Relaxed structures from a DFT study of these cases:
- a 2-atom Ni cluster on bare α-Al2O3(0001)
- a single Ni adatom on bare α-Al2O3(0001)
- a 3-atom Ni cluster on bare α-Al2O3(0001)
- a 4-atom Ni cluster on bare α-Al2O3(0001)
- a 5-atom Ni cluster on bare α-Al2O3(0001)
- a 6-atom Ni cluster on bare α-Al2O3(0001)

They can include metastable forms and reference structures, such as a clean host or a free molecule. Learned potentials proposed many of the starting structures, and made any amorphous part.

A slab (Al56Ni6O84, net moment 6 μB), relaxed in r2SCAN+rVV10 with the first 35 atoms held:
146
Lattice="12.5758 0 0 -6.2879 10.891 0 0 0 25.3" pbc="T T F"
Al 0.001 0 2
Al 8.085 1.556 2
Al 3.594 3.112 2
Al -0.897 4.668 2
Al 7.187 6.224 2
Al 2.696 7.78 2
Al -1.796 9.336 2
O 11.002 0.59 2.137
O 1.299 1.069 2.137
O 3.871 1.453 2.137
O 6.511 2.146 2.137
O 9.383 2.625 2.137
O -0.621 3.009 2.137
O 2.019 3.702 2.137
O 4.892 4.181 2.137
O 7.464 4.565 2.137
O -2.472 5.258 2.137
O 0.401 5.737 2.137
O 2.972 6.121 2.137
O 5.612 6.814 2.137
O -4.091 7.293 2.137
O -1.519 7.677 2.137
O 1.121 8.369 2.137
O 3.994 8.848 2.137
O 6.565 9.233 2.137
O -3.37 9.925 2.137
O -0.498 10.404 2.137
O 2.074 10.789 2.137
Al 5.39 1.038 3.002
Al 0.899 2.593 3.002
Al 8.984 4.149 3.002
Al 4.492 5.705 3.002
Al 0.001 7.261 3.002
Al -4.49 8.817 3.002
Al 3.594 10.373 3.002
Al 2.694 0.518 3.285
Al 10.78 2.072 3.287
Al 6.291 3.633 3.287
Al 1.797 5.184 3.277
Al -2.695 6.742 3.286
Al 5.393 8.3 3.281
Al 0.898 9.855 3.276
O 4.272 0.067 4.282
O 6.786 0.569 4.281
O 9.598 0.939 4.281
O -0.21 1.622 4.284
O 2.303 2.117 4.286
O 5.107 2.49 4.287
O 7.869 3.172 4.298
O 10.387 3.667 4.301
O 0.608 4.036 4.284
O 3.381 4.723 4.28
O 5.898 5.225 4.291
O 8.697 5.598 4.293
O -1.121 6.284 4.283
O 1.396 6.775 4.255
O 4.215 7.152 4.258
O 6.976 7.843 4.283
O -3.096 8.341 4.279
O -0.298 8.716 4.273
O 2.482 9.406 4.258
O 5 9.899 4.28
O -4.779 10.273 4.287
Al 2.7 7.778 5.101
Al -0.001 0.003 5.188
Al 8.089 1.554 5.182
Al 3.601 3.112 5.176
Al -0.899 4.664 5.188
Al 7.191 6.229 5.188
Al -1.81 9.333 5.168
Al 5.383 1.05 5.578
Al 0.891 2.582 5.574
Al 8.985 4.148 5.605
Al 4.513 5.703 5.602
Al -0.025 7.255 5.591
Al -4.492 8.816 5.59
Al 3.611 10.38 5.608
O 8.352 0.121 6.431
O 0.204 5.615 6.432
O 2.975 6.333 6.409
O 1.307 8.262 6.38
O 3.813 8.727 6.423
O 11.195 0.489 6.465
O 1.116 0.988 6.496
O 3.883 1.665 6.49
O 6.665 2.008 6.538
O 9.2 2.525 6.51
O -0.572 3.21 6.548
O 2.186 3.592 6.482
O 4.695 4.078 6.488
O 7.471 4.767 6.502
O -2.292 5.144 6.507
O 5.794 6.713 6.475
O 8.303 7.205 6.501
O -1.521 7.902 6.47
O 6.576 9.443 6.485
O -3.199 9.816 6.481
O -0.684 10.315 6.462
Al 1.793 5.208 7.316
Al 0.909 9.833 7.289
Al 2.687 0.519 7.483
Al 10.768 2.04 7.529
Al 6.284 3.639 7.508
Al -2.671 6.752 7.512
Al 5.378 8.319 7.455
Al 2.686 7.791 7.626
Al 8.118 1.517 7.793
Al 3.599 3.141 7.77
Al -0.889 4.711 7.798
Al 7.169 6.228 7.774
Al -1.788 9.32 7.755
Al 6.241 10.877 7.786
O 1.505 6.684 8.437
O 2.295 9.337 8.471
O 9.613 1.051 8.642
O 2.472 2.028 8.619
O 7.69 3.056 8.648
O 3.187 4.706 8.63
O 6.039 5.127 8.639
O 8.705 5.807 8.637
O -1.244 6.249 8.641
O 4.17 7.345 8.586
O 6.76 7.754 8.641
O -2.914 8.239 8.645
O -0.225 8.889 8.573
O 5.099 9.771 8.604
O -4.782 10.475 8.624
O -2.184 10.854 8.613
O 6.964 0.387 8.671
Al 5.388 1.05 8.735
O -0.405 1.517 8.656
Al 0.883 2.605 8.655
O 5.102 2.713 8.66
O -2.007 3.568 8.651
O 0.673 4.306 8.684
Al 8.983 4.144 8.78
Al -4.501 8.815 8.764
Al 4.516 5.71 9.15
Al 0.024 7.272 9.252
Al 3.575 10.315 9.256
Ni 1.031 9.621 10.021
Ni 1.972 5.747 10.073
Ni 3.64 7.558 10.48
Ni 1.453 7.69 11.28
Ni 2.821 9.569 11.575
Ni 0.595 9.59 12.208

A slab (Al56Ni6O84, net moment 6 μB), relaxed in PBEsol with the first 35 atoms held:
146
Lattice="12.5758 0 0 -6.2879 10.891 0 0 0 25.3" pbc="T T F"
Al 0.001 0 2
Al 8.085 1.556 2
Al 3.594 3.112 2
Al -0.897 4.668 2
Al 7.187 6.224 2
Al 2.696 7.78 2
Al -1.796 9.336 2
O 11.002 0.59 2.137
O 1.299 1.069 2.137
O 3.871 1.453 2.137
O 6.511 2.146 2.137
O 9.383 2.625 2.137
O -0.621 3.009 2.137
O 2.019 3.702 2.137
O 4.892 4.181 2.137
O 7.464 4.565 2.137
O -2.472 5.258 2.137
O 0.401 5.737 2.137
O 2.972 6.121 2.137
O 5.612 6.814 2.137
O -4.091 7.293 2.137
O -1.519 7.677 2.137
O 1.121 8.369 2.137
O 3.994 8.848 2.137
O 6.565 9.233 2.137
O -3.37 9.925 2.137
O -0.498 10.404 2.137
O 2.074 10.789 2.137
Al 5.39 1.038 3.002
Al 0.899 2.593 3.002
Al 8.984 4.149 3.002
Al 4.492 5.705 3.002
Al 0.001 7.261 3.002
Al -4.49 8.817 3.002
Al 3.594 10.373 3.002
Al 2.696 0.519 3.297
Al 10.779 2.074 3.299
Al 6.289 3.632 3.299
Al 1.798 5.184 3.29
Al -2.693 6.742 3.298
Al 5.393 8.3 3.29
Al 0.897 9.855 3.289
O 4.272 0.062 4.295
O 6.785 0.567 4.292
O 9.6 0.943 4.294
O -0.214 1.624 4.293
O 2.303 2.112 4.295
O 5.108 2.486 4.293
O 7.866 3.176 4.311
O 10.385 3.668 4.31
O 0.61 4.036 4.292
O 3.379 4.721 4.286
O 5.899 5.219 4.293
O 8.7 5.603 4.31
O -1.123 6.286 4.293
O 1.392 6.776 4.262
O 4.217 7.152 4.262
O 6.981 7.845 4.292
O -3.095 8.337 4.293
O -0.295 8.717 4.286
O 2.478 9.411 4.262
O 5.003 9.901 4.286
O -4.776 10.273 4.295
Al 2.696 7.78 5.108
Al 0 0.01 5.193
Al 8.084 1.557 5.2
Al 3.602 3.108 5.193
Al -0.898 4.667 5.2
Al 7.188 6.224 5.2
Al -1.803 9.33 5.193
Al 5.385 1.046 5.59
Al 0.894 2.584 5.59
Al 8.984 4.149 5.624
Al 4.506 5.692 5.613
Al -0.017 7.256 5.613
Al -4.48 8.817 5.59
Al 3.599 10.391 5.613
O 2.968 6.336 6.409
O 1.31 8.265 6.409
O 3.809 8.737 6.409
O 8.352 0.125 6.452
O 11.195 0.475 6.497
O 1.115 0.984 6.511
O 3.889 1.656 6.511
O 9.201 2.527 6.53
O 2.189 3.587 6.496
O 4.696 4.071 6.497
O 7.47 4.772 6.53
O -2.296 5.149 6.529
O 0.209 5.614 6.452
O 5.815 6.709 6.452
O -1.516 7.902 6.497
O 6.58 9.437 6.496
O -3.204 9.809 6.511
O -0.682 10.315 6.496
O 6.656 2.008 6.563
O -0.574 3.204 6.563
O 8.293 7.236 6.563
Al 1.805 5.205 7.352
Al 5.371 8.296 7.351
Al 0.911 9.838 7.351
Al 2.696 0.519 7.513
Al 10.77 2.045 7.553
Al 6.268 3.654 7.552
Al -2.663 6.748 7.552
Al 2.696 7.78 7.654
Al 8.114 1.521 7.82
Al 3.603 3.15 7.804
Al -0.881 4.71 7.82
Al 7.143 6.217 7.82
Al -1.767 9.309 7.804
Al 6.252 10.88 7.804
O 1.534 6.676 8.492
O 4.233 7.325 8.492
O 2.321 9.338 8.492
O 2.479 2.019 8.646
O 3.194 4.717 8.642
O -0.206 8.879 8.642
O 5.099 9.743 8.642
O -4.783 10.472 8.646
O -2.185 10.848 8.646
O 6.983 0.374 8.699
Al 5.403 1.047 8.66
O 9.618 1.071 8.678
O -0.411 1.505 8.693
Al 0.885 2.6 8.659
O 5.103 2.717 8.693
O 7.68 3.062 8.679
O -1.999 3.564 8.679
O 0.677 4.304 8.699
O 6 5.14 8.677
O 8.693 5.822 8.679
O -1.243 6.238 8.677
O 6.715 7.769 8.699
O -2.893 8.226 8.693
Al -4.489 8.801 8.66
Al 8.983 4.149 8.773
Al 4.492 5.749 9.314
Al 0.039 7.239 9.314
Al 3.556 10.351 9.314
Ni 2.053 5.683 10.098
Ni 4.834 8.273 10.097
Ni 1.201 9.386 10.098
Ni 3.61 6.759 11.369
Ni 1.353 7.502 11.369
Ni 3.126 9.086 11.369

A slab (Al56Ni6O84, net moment 6 μB), relaxed in rev-vdW-DF2 with the first 35 atoms held:
146
Lattice="12.5758 0 0 -6.2879 10.891 0 0 0 25.3" pbc="T T F"
Al 0.001 0 2
Al 8.085 1.556 2
Al 3.594 3.112 2
Al -0.897 4.668 2
Al 7.187 6.224 2
Al 2.696 7.78 2
Al -1.796 9.336 2
O 11.002 0.59 2.137
O 1.299 1.069 2.137
O 3.871 1.453 2.137
O 6.511 2.146 2.137
O 9.383 2.625 2.137
O -0.621 3.009 2.137
O 2.019 3.702 2.137
O 4.892 4.181 2.137
O 7.464 4.565 2.137
O -2.472 5.258 2.137
O 0.401 5.737 2.137
O 2.972 6.121 2.137
O 5.612 6.814 2.137
O -4.091 7.293 2.137
O -1.519 7.677 2.137
O 1.121 8.369 2.137
O 3.994 8.848 2.137
O 6.565 9.233 2.137
O -3.37 9.925 2.137
O -0.498 10.404 2.137
O 2.074 10.789 2.137
Al 5.39 1.038 3.002
Al 0.899 2.593 3.002
Al 8.984 4.149 3.002
Al 4.492 5.705 3.002
Al 0.001 7.261 3.002
Al -4.49 8.817 3.002
Al 3.594 10.373 3.002
Al 2.696 0.519 3.305
Al 10.779 2.074 3.306
Al 6.289 3.632 3.306
Al 1.797 5.184 3.297
Al -2.693 6.742 3.306
Al 5.393 8.299 3.297
Al 0.897 9.856 3.297
O 4.272 0.064 4.305
O 6.786 0.566 4.302
O 9.599 0.942 4.303
O -0.216 1.622 4.304
O 2.302 2.112 4.305
O 5.107 2.489 4.304
O 7.866 3.177 4.316
O 10.385 3.667 4.316
O 0.61 4.038 4.302
O 3.378 4.722 4.296
O 5.898 5.22 4.303
O 8.7 5.604 4.316
O -1.122 6.286 4.303
O 1.394 6.776 4.276
O 4.216 7.154 4.276
O 6.979 7.844 4.302
O -3.092 8.337 4.304
O -0.293 8.717 4.296
O 2.477 9.409 4.275
O 5.002 9.899 4.296
O -4.774 10.272 4.305
Al 2.696 7.78 5.129
Al 0.002 0.007 5.202
Al 8.083 1.559 5.21
Al 3.599 3.108 5.202
Al -0.899 4.665 5.21
Al 7.191 6.224 5.21
Al -1.802 9.333 5.202
Al 5.386 1.049 5.614
Al 0.891 2.584 5.614
Al 8.983 4.149 5.641
Al 4.506 5.692 5.627
Al -0.018 7.255 5.627
Al -4.479 8.815 5.614
Al 3.598 10.392 5.627
O 2.972 6.336 6.439
O 1.307 8.263 6.439
O 3.808 8.741 6.439
O 8.351 0.121 6.476
O 11.193 0.478 6.517
O 1.116 0.976 6.528
O 3.881 1.659 6.528
O 9.203 2.525 6.542
O 2.191 3.591 6.512
O 4.699 4.072 6.516
O 7.467 4.772 6.542
O -2.295 5.151 6.542
O 0.213 5.615 6.476
O 5.812 6.712 6.476
O -1.517 7.898 6.516
O 6.576 9.437 6.512
O -3.198 9.814 6.528
O -0.68 10.311 6.512
O 6.667 2.02 6.569
O -0.59 3.208 6.57
O 8.298 7.22 6.569
Al 1.805 5.203 7.375
Al 5.372 8.297 7.375
Al 0.909 9.839 7.375
Al 2.696 0.519 7.523
Al 10.77 2.051 7.562
Al 6.273 3.651 7.562
Al -2.668 6.745 7.562
Al 2.696 7.78 7.691
Al 8.109 1.529 7.835
Al 3.601 3.146 7.818
Al -0.885 4.702 7.835
Al 7.151 6.217 7.835
Al -1.77 9.313 7.818
Al 6.256 10.881 7.818
O 1.534 6.673 8.539
O 4.235 7.327 8.539
O 2.318 9.339 8.539
O 6.976 0.388 8.731
O 9.615 1.078 8.698
O -0.407 1.506 8.72
O 2.48 2.019 8.683
O 5.102 2.713 8.72
O 7.684 3.065 8.711
O -2.003 3.566 8.711
O 0.669 4.292 8.731
O 3.198 4.711 8.668
O 6.008 5.138 8.698
O 8.694 5.817 8.711
O -1.248 6.232 8.698
O 6.73 7.768 8.731
O -2.895 8.229 8.72
O -0.213 8.879 8.668
O 5.103 9.749 8.668
O -4.783 10.473 8.683
O -2.185 10.847 8.683
Al 5.395 1.046 8.809
Al 0.89 2.593 8.808
Al -4.485 8.809 8.809
Al 8.984 4.149 8.881
Al 4.498 5.737 9.336
Al 0.026 7.24 9.336
Al 3.563 10.362 9.336
Ni 2.046 5.656 10.166
Ni 4.86 8.28 10.166
Ni 1.181 9.405 10.166
Ni 3.63 6.735 11.435
Ni 1.323 7.494 11.435
Ni 3.134 9.114 11.435

A slab (Al56Ni6O84, net moment 6 μB), relaxed in PBEsol with the first 35 atoms held:
146
Lattice="12.5758 0 0 -6.2879 10.891 0 0 0 25.3" pbc="T T F"
Al 0.001 0 2
Al 8.085 1.556 2
Al 3.594 3.112 2
Al -0.897 4.668 2
Al 7.187 6.224 2
Al 2.696 7.78 2
Al -1.796 9.336 2
O 11.002 0.59 2.137
O 1.299 1.069 2.137
O 3.871 1.453 2.137
O 6.511 2.146 2.137
O 9.383 2.625 2.137
O -0.621 3.009 2.137
O 2.019 3.702 2.137
O 4.892 4.181 2.137
O 7.464 4.565 2.137
O -2.472 5.258 2.137
O 0.401 5.737 2.137
O 2.972 6.121 2.137
O 5.612 6.814 2.137
O -4.091 7.293 2.137
O -1.519 7.677 2.137
O 1.121 8.369 2.137
O 3.994 8.848 2.137
O 6.565 9.233 2.137
O -3.37 9.925 2.137
O -0.498 10.404 2.137
O 2.074 10.789 2.137
Al 5.39 1.038 3.002
Al 0.899 2.593 3.002
Al 8.984 4.149 3.002
Al 4.492 5.705 3.002
Al 0.001 7.261 3.002
Al -4.49 8.817 3.002
Al 3.594 10.373 3.002
Al 2.694 0.518 3.296
Al 10.78 2.072 3.3
Al 6.291 3.633 3.299
Al 1.797 5.184 3.288
Al -2.695 6.742 3.298
Al 5.393 8.301 3.292
Al 0.897 9.855 3.288
O 4.271 0.067 4.291
O 6.784 0.567 4.291
O 9.6 0.942 4.291
O -0.211 1.624 4.293
O 2.305 2.115 4.294
O 5.11 2.49 4.296
O 7.866 3.174 4.313
O 10.386 3.666 4.314
O 0.61 4.037 4.292
O 3.38 4.723 4.289
O 5.898 5.221 4.302
O 8.699 5.597 4.306
O -1.124 6.285 4.292
O 1.394 6.773 4.262
O 4.217 7.151 4.265
O 6.975 7.845 4.292
O -3.097 8.339 4.287
O -0.296 8.717 4.281
O 2.481 9.409 4.266
O 5 9.898 4.287
O -4.776 10.274 4.297
Al 2.7 7.777 5.109
Al -0.001 0.005 5.201
Al 8.089 1.552 5.197
Al 3.603 3.112 5.189
Al -0.897 4.666 5.202
Al 7.19 6.231 5.203
Al -1.81 9.332 5.18
Al 5.383 1.048 5.589
Al 0.892 2.582 5.583
Al 8.985 4.148 5.621
Al 4.512 5.702 5.617
Al -0.024 7.256 5.604
Al -4.491 8.816 5.601
Al 3.611 10.38 5.623
O 8.352 0.125 6.448
O 0.202 5.619 6.449
O 2.971 6.331 6.424
O 1.307 8.259 6.394
O 3.817 8.724 6.434
O 11.195 0.492 6.48
O 1.117 0.994 6.517
O 3.885 1.661 6.508
O 9.2 2.526 6.537
O 2.186 3.589 6.498
O 4.696 4.078 6.508
O 7.47 4.764 6.529
O -2.293 5.146 6.531
O 5.795 6.712 6.492
O 8.304 7.208 6.522
O -1.521 7.902 6.488
O 6.579 9.444 6.502
O -3.202 9.817 6.5
O -0.686 10.318 6.48
O 6.657 2.002 6.568
O -0.567 3.204 6.571
Al 1.789 5.202 7.345
Al 0.906 9.832 7.314
Al 2.687 0.52 7.513
Al 6.279 3.64 7.542
Al -2.668 6.755 7.544
Al 5.383 8.324 7.47
Al 10.769 2.036 7.563
Al 2.689 7.791 7.64
Al 8.122 1.511 7.826
Al 3.601 3.137 7.795
Al -0.887 4.715 7.83
Al 7.165 6.229 7.804
Al -1.789 9.32 7.78
Al 6.239 10.88 7.813
O 1.513 6.681 8.47
O 2.293 9.341 8.477
O 2.477 2.023 8.645
Al 0.88 2.606 8.604
O 4.178 7.359 8.609
O -0.221 8.895 8.595
O 5.101 9.768 8.63
O -2.19 10.852 8.644
O 6.973 0.373 8.711
O 9.616 1.044 8.681
Al 5.393 1.051 8.7
O -0.412 1.513 8.692
O 5.102 2.723 8.699
O 7.679 3.051 8.683
O -1.999 3.562 8.685
O 0.677 4.311 8.697
O 3.184 4.707 8.651
O 6.036 5.13 8.685
O 8.706 5.818 8.672
O -1.239 6.254 8.679
O 6.749 7.754 8.671
O -2.905 8.235 8.681
Al -4.501 8.816 8.738
O -4.782 10.485 8.655
Al 8.982 4.143 8.755
Al 4.506 5.724 9.185
Al 0.035 7.283 9.291
Al 3.572 10.297 9.293
Ni 2.083 5.794 10.088
Ni 1.065 9.616 10.054
Ni 3.607 7.67 10.463
Ni 1.462 7.674 11.282
Ni 2.775 9.519 11.597
Ni 0.531 9.513 12.228

A slab (Al56Ni6O84, net moment 6 μB), relaxed in rev-vdW-DF2 with the first 35 atoms held:
146
Lattice="12.5758 0 0 -6.2879 10.891 0 0 0 25.3" pbc="T T F"
Al 0.001 0 2
Al 8.085 1.556 2
Al 3.594 3.112 2
Al -0.897 4.668 2
Al 7.187 6.224 2
Al 2.696 7.78 2
Al -1.796 9.336 2
O 11.002 0.59 2.137
O 1.299 1.069 2.137
O 3.871 1.453 2.137
O 6.511 2.146 2.137
O 9.383 2.625 2.137
O -0.621 3.009 2.137
O 2.019 3.702 2.137
O 4.892 4.181 2.137
O 7.464 4.565 2.137
O -2.472 5.258 2.137
O 0.401 5.737 2.137
O 2.972 6.121 2.137
O 5.612 6.814 2.137
O -4.091 7.293 2.137
O -1.519 7.677 2.137
O 1.121 8.369 2.137
O 3.994 8.848 2.137
O 6.565 9.233 2.137
O -3.37 9.925 2.137
O -0.498 10.404 2.137
O 2.074 10.789 2.137
Al 5.39 1.038 3.002
Al 0.899 2.593 3.002
Al 8.984 4.149 3.002
Al 4.492 5.705 3.002
Al 0.001 7.261 3.002
Al -4.49 8.817 3.002
Al 3.594 10.373 3.002
Al 2.694 0.519 3.305
Al 10.78 2.073 3.307
Al 6.291 3.632 3.307
Al 1.797 5.184 3.296
Al -2.695 6.742 3.305
Al 5.394 8.3 3.3
Al 0.898 9.856 3.296
O 4.271 0.067 4.3
O 6.786 0.566 4.3
O 9.599 0.941 4.3
O -0.213 1.623 4.303
O 2.303 2.115 4.303
O 5.109 2.492 4.307
O 7.866 3.175 4.317
O 10.386 3.666 4.319
O 0.611 4.038 4.302
O 3.379 4.724 4.299
O 5.899 5.223 4.311
O 8.7 5.599 4.313
O -1.123 6.284 4.302
O 1.397 6.773 4.275
O 4.216 7.153 4.278
O 6.973 7.843 4.303
O -3.095 8.338 4.298
O -0.295 8.716 4.292
O 2.48 9.406 4.278
O 5 9.896 4.298
O -4.777 10.273 4.305
Al 2.7 7.777 5.128
Al 0.001 0.004 5.209
Al 8.088 1.555 5.206
Al 3.598 3.111 5.199
Al -0.899 4.663 5.212
Al 7.192 6.23 5.213
Al -1.808 9.335 5.191
Al 5.384 1.051 5.614
Al 0.889 2.583 5.611
Al 8.986 4.148 5.64
Al 4.513 5.702 5.631
Al -0.024 7.254 5.618
Al -4.491 8.815 5.622
Al 3.61 10.381 5.635
O 1.305 8.258 6.424
O 8.351 0.121 6.47
O 11.194 0.492 6.5
O 1.119 0.983 6.531
O 3.878 1.664 6.525
O 9.203 2.525 6.546
O 2.19 3.592 6.514
O 4.701 4.077 6.527
O 7.467 4.767 6.541
O -2.292 5.151 6.544
O 0.208 5.618 6.475
O 2.973 6.33 6.453
O 5.793 6.715 6.516
O 8.306 7.202 6.538
O -1.521 7.899 6.509
O 3.816 8.727 6.462
O 6.575 9.442 6.518
O -3.198 9.82 6.518
O -0.684 10.313 6.496
O 6.67 2.014 6.571
O -0.587 3.21 6.572
Al 0.905 9.834 7.339
Al 1.793 5.199 7.374
Al 2.687 0.52 7.522
Al 6.285 3.637 7.55
Al 5.384 8.323 7.493
Al 10.77 2.044 7.566
Al -2.67 6.752 7.555
Al 2.688 7.791 7.675
Al 8.117 1.52 7.836
Al 3.6 3.134 7.811
Al -0.889 4.706 7.842
Al 7.17 6.228 7.821
Al -1.789 9.323 7.798
Al 6.246 10.88 7.826
O 1.518 6.678 8.522
O 2.294 9.341 8.526
O -0.225 8.896 8.628
O 6.965 0.389 8.736
O 9.614 1.056 8.7
O -0.408 1.514 8.718
O 2.48 2.022 8.685
O 5.102 2.716 8.725
O 7.684 3.054 8.713
O -2.003 3.565 8.715
O 0.667 4.299 8.731
O 3.187 4.7 8.681
O 6.041 5.127 8.706
O 8.706 5.813 8.702
O -1.242 6.246 8.703
O 4.175 7.356 8.653
O 6.758 7.753 8.703
O -2.907 8.238 8.708
O 5.106 9.772 8.657
O -4.781 10.481 8.687
O -2.189 10.852 8.678
Al 0.888 2.6 8.777
Al 5.384 1.049 8.858
Al 8.982 4.144 8.866
Al -4.499 8.816 8.85
Al 4.511 5.716 9.212
Al 0.025 7.28 9.313
Al 3.579 10.315 9.315
Ni 1.043 9.652 10.118
Ni 2.071 5.796 10.179
Ni 3.627 7.658 10.551
Ni 1.435 7.703 11.37
Ni 2.789 9.568 11.653
Ni 0.516 9.59 12.312
